Relaxed structures from a DFT study of N on O's site next to a vacancy of O in Si2N2O (Cmc21)

They can include metastable forms, forms that only their symmetry keeps from distorting, and reference structures, such as a clean host or a free molecule. Many lattices were held, and may come from another functional. Learned potentials proposed many of the starting structures, and made any amorphous part.

A supercell with the defect (65 N, 30 O and 64 Si atoms, charge -1), relaxed in r2SCAN:
159
Lattice="4.4423 8.2515 -9.7118 -4.4423 -8.2515 -9.7118 -13.327 -2.7505 0" pbc="T T T"
N -1.94 -0.666 -18.674
Si -11.744 -3.587 -16.996
Si -10.469 -0.825 -16.997
Si -7.32 -0.817 -17.003
Si -1.562 -0.824 -17.006
O -13.319 -3.916 -16.756
O -8.894 -1.131 -16.738
N -11.383 -2.074 -16.241
N -6.398 -2.062 -16.242
N -2.495 -2.06 -16.242
N -6.948 0.689 -16.244
N -1.925 0.684 -16.242
Si -10.449 -4.687 -14.557
Si -7.304 -4.687 -14.56
Si -11.746 -1.935 -14.564
Si -6.021 -1.926 -14.566
Si -2.872 -1.92 -14.568
Si -10.475 0.834 -14.575
Si -7.32 0.831 -14.572
Si -1.562 0.823 -14.567
O -8.876 -4.341 -14.341
O -4.446 -1.585 -14.331
O -8.897 1.162 -14.344
O 0.009 1.15 -14.317
N -10.839 -6.18 -13.811
N -11.377 -3.437 -13.809
N -6.381 -3.434 -13.812
N -2.512 -3.433 -13.813
N -10.827 -0.679 -13.819
N -6.951 -0.679 -13.817
N -1.934 -0.687 -13.81
N -6.385 2.064 -13.809
N -2.485 2.063 -13.808
Si -10.389 -6.377 -12.123
Si -7.372 -6.378 -12.125
Si -11.722 -3.606 -12.124
Si -6.045 -3.602 -12.125
Si -2.886 -3.583 -12.137
Si -10.465 -0.817 -12.145
Si -7.315 -0.821 -12.144
Si -1.554 -0.84 -12.136
Si -5.998 1.922 -12.138
Si -2.849 1.92 -12.134
Si -1.578 4.696 -12.136
Si 1.569 4.697 -12.138
O -13.309 -3.929 -11.888
O -4.458 -3.913 -11.883
O -8.89 -1.128 -11.888
O -4.425 1.584 -11.891
O -0.004 4.374 -11.882
N -8.88 -6.849 -11.761
N -15.257 -7.564 -11.386
N -11.512 -7.532 -11.406
N -10.762 -4.812 -11.389
N -7 -4.814 -11.391
N -11.374 -2.069 -11.395
N -6.408 -2.071 -11.394
N -2.523 -2.062 -11.389
N -10.837 0.695 -11.392
N -6.935 0.688 -11.388
N -1.907 0.683 -11.387
N -6.354 3.44 -11.388
N -2.492 3.437 -11.386
N 1.945 6.205 -11.387
Si -10.182 -4.712 -9.755
Si -7.58 -4.713 -9.755
Si -16.214 -10.167 -9.702
Si -14.879 -7.417 -9.708
Si -11.748 -7.388 -9.722
Si -6.017 -7.391 -9.72
Si -11.681 -1.967 -9.712
Si -6.097 -1.963 -9.712
Si -2.915 -1.94 -9.716
Si -10.463 0.844 -9.72
Si -7.314 0.837 -9.716
Si -1.542 0.801 -9.709
Si -6.001 3.579 -9.71
Si -2.848 3.576 -9.709
Si -1.578 6.35 -9.716
Si 1.569 6.352 -9.717
O -8.888 1.172 -9.482
O -0.004 6.654 -9.455
O -13.32 -7.07 -9.401
O -4.446 -7.08 -9.383
O -4.505 -1.71 -9.45
O 0.051 1.006 -9.434
O -4.425 3.877 -9.449
N -15.257 -8.935 -8.964
N -11.392 -8.916 -8.961
N -10.757 -6.182 -8.963
N -7.005 -6.182 -8.962
N -11.149 -3.437 -8.962
N -6.615 -3.437 -8.96
N -2.501 -3.438 -8.966
N -10.829 -0.666 -8.965
N -6.959 -0.672 -8.961
N -2.003 -0.688 -8.962
N -6.383 2.071 -8.959
N -2.437 2.072 -8.959
N -6.934 4.82 -8.961
N -1.945 4.834 -8.96
N 1.943 4.836 -8.962
Si -10.442 -6.34 -7.286
Si -7.317 -6.341 -7.283
Si -11.688 -3.594 -7.329
Si -6.091 -3.581 -7.321
Si -2.902 -3.577 -7.302
Si -10.466 -0.819 -7.289
Si -7.32 -0.815 -7.283
Si -1.552 -0.843 -7.306
Si -5.998 1.921 -7.284
Si -2.84 1.915 -7.288
Si -1.58 4.681 -7.286
Si 1.569 4.686 -7.29
O -13.284 -3.914 -7.169
O -4.495 -3.874 -7.134
O -4.42 1.586 -7.072
O -8.88 -6.679 -6.987
O -8.894 -1.132 -7.037
O -0.004 4.366 -7.042
N -15.318 -7.573 -6.53
N -10.803 -4.829 -6.523
N -6.959 -4.83 -6.521
N -11.374 -2.079 -6.542
N -6.416 -2.073 -6.534
N -2.481 -2.079 -6.534
N -10.846 0.686 -6.533
N -6.931 0.686 -6.529
N -1.916 0.666 -6.538
N -6.368 3.431 -6.532
N -2.489 3.428 -6.533
Si -10.448 -4.679 -4.851
Si -11.749 -1.932 -4.868
Si -6.026 -1.916 -4.863
Si -2.868 -1.913 -4.861
Si -10.466 0.828 -4.859
Si -1.571 0.83 -4.853
Si -7.304 -4.678 -4.847
Si -7.309 0.839 -4.849
O -8.877 -4.361 -4.586
O -4.447 -1.596 -4.648
O 0.01 1.135 -4.623
O -8.894 1.153 -4.632
N -11.369 -3.434 -4.101
N -6.381 -3.43 -4.101
N -2.512 -3.428 -4.103
N -10.839 -0.682 -4.105
N -6.96 -0.684 -4.103
N -1.931 -0.686 -4.103
N -2.48 2.068 -4.105
Si -11.753 -3.586 -2.429
Si -10.474 -0.834 -2.429
Si -7.345 -0.807 -2.424
Si -1.547 -0.81 -2.424
O -13.31 -3.977 -2.205
O -8.912 -1.21 -2.194
N -11.427 -2.062 -1.673
N -6.4 -2.049 -1.674
N -1.807 0.719 -1.694
